Relaxed structures from a DFT study of the aqueous oxidation of the Si-Si bond of Si(BH3⁻)(SiH3)(OH)-SiH3 (a cluster model of silicon with boron) by H2O2; 3 further explicit waters, one-step oxidation

They can include metastable forms and fragments. Learned potentials proposed many of the starting structures.

The reactants' complex (1 B, 18 H, 6 O and 3 Si atoms, charge -1, singlet), relaxed in B3LYP-D4 in a continuum of water:
28
pbc="F F F"
B 1.761 -0.185 -2.202
Si 0.913 -0.817 -0.501
O -0.779 -1.011 -0.645
Si 1.74 -2.915 0.214
Si 1.304 0.51 1.42
O -2.277 0.918 -1.66
O -2.128 1.969 -0.686
O -2.065 -1.578 1.675
O 0.229 2.978 -1.455
O -2.479 1.1 1.904
H 2.97 -0.052 -1.988
H 1.282 0.89 -2.585
H 1.569 -1.037 -3.076
H -1.25 -1.297 0.18
H 3.19 -2.84 0.561
H 1.613 -3.969 -0.838
H 1.045 -3.452 1.423
H 2.773 0.611 1.675
H 0.705 -0.046 2.669
H 0.802 1.911 1.305
H -1.711 0.178 -1.282
H -1.252 2.385 -0.937
H -1.42 -1.843 2.348
H -2.251 -0.621 1.858
H 0.739 3.238 -0.672
H 0.703 2.196 -1.81
H -2.341 1.418 0.98
H -3.386 1.36 2.126

The products' complex (1 B, 18 H, 6 O and 3 Si atoms, charge -1, singlet), relaxed in B3LYP-D4 in a continuum of water:
28
pbc="F F F"
B 1.466 1.143 2.507
Si 0.184 1.011 1.003
O 0.925 1.257 -0.495
Si -1.747 2.386 1.011
Si -0.248 -1.981 1.638
O -0.52 -0.544 0.877
O -1.716 -0.982 -1.645
O -0.775 1.372 -2.633
O 0.433 -2.561 -2.361
O 2.371 -0.935 -1.309
H 1.898 2.298 2.587
H 0.877 0.833 3.549
H 2.394 0.353 2.291
H 0.331 1.371 -1.28
H -2.711 2.07 -0.085
H -2.501 2.239 2.291
H -1.418 3.837 0.883
H -1.112 -2.997 0.991
H 1.171 -2.396 1.513
H -0.596 -1.892 3.078
H -1.434 -0.804 -0.723
H -1.01 -1.587 -1.978
H -1.225 0.532 -2.352
H 2.745 -1.328 -0.506
H 0.611 -2.633 -3.311
H 1.165 -1.996 -2.004
H 1.893 -0.127 -0.994
H -1.449 2.063 -2.542
